Relaxed structures from a DFT study of these cases:
- a (001) superlattice of anatase TiO2 and SnO2; 3 and 1 cation planes in turn, stress-free
- rutile SnO2; stress-free

They can include metastable forms, forms that only their symmetry keeps from distorting, and reference structures, such as a clean host or a free molecule. Many lattices were held, and may come from another functional. Learned potentials proposed many of the starting structures, and made any amorphous part.

A crystal, started in the anatase structure (SnTi3O8), relaxed in PBEsol with the lattice free:
{"group": "P-4m2", "cell": {"a": 3.806, "c": 9.914}, "sites": [["O", "2e", 0, 0, 0.1981], ["O", "2f", 0.5, 0.5, 0.2828], ["O", "2g", 0, 0.5, 0.0391], ["O", "2g", 0, 0.5, 0.4394], ["Sn", "1c", 0.5, 0.5, 0.5], ["Ti", "1a", 0, 0, 0], ["Ti", "2g", 0, 0.5, 0.237]]}

A crystal, started in the anatase structure (SnTi3O8), relaxed in r2SCAN+rVV10 with the lattice free:
{"group": "P-4m2", "cell": {"a": 3.811, "c": 9.847}, "sites": [["O", "2e", 0, 0, 0.1995], ["O", "2f", 0.5, 0.5, 0.2827], ["O", "2g", 0, 0.5, 0.0389], ["O", "2g", 0, 0.5, 0.442], ["Sn", "1c", 0.5, 0.5, 0.5], ["Ti", "1a", 0, 0, 0], ["Ti", "2g", 0, 0.5, 0.2381]]}

A crystal, started in the anatase structure (SnTi3O8), relaxed in LDA with the lattice free:
{"group": "P-4m2", "cell": {"a": 3.776, "c": 9.835}, "sites": [["O", "2e", 0, 0, 0.1984], ["O", "2f", 0.5, 0.5, 0.2825], ["O", "2g", 0, 0.5, 0.0387], ["O", "2g", 0, 0.5, 0.4395], ["Sn", "1c", 0.5, 0.5, 0.5], ["Ti", "1a", 0, 0, 0], ["Ti", "2g", 0, 0.5, 0.2368]]}
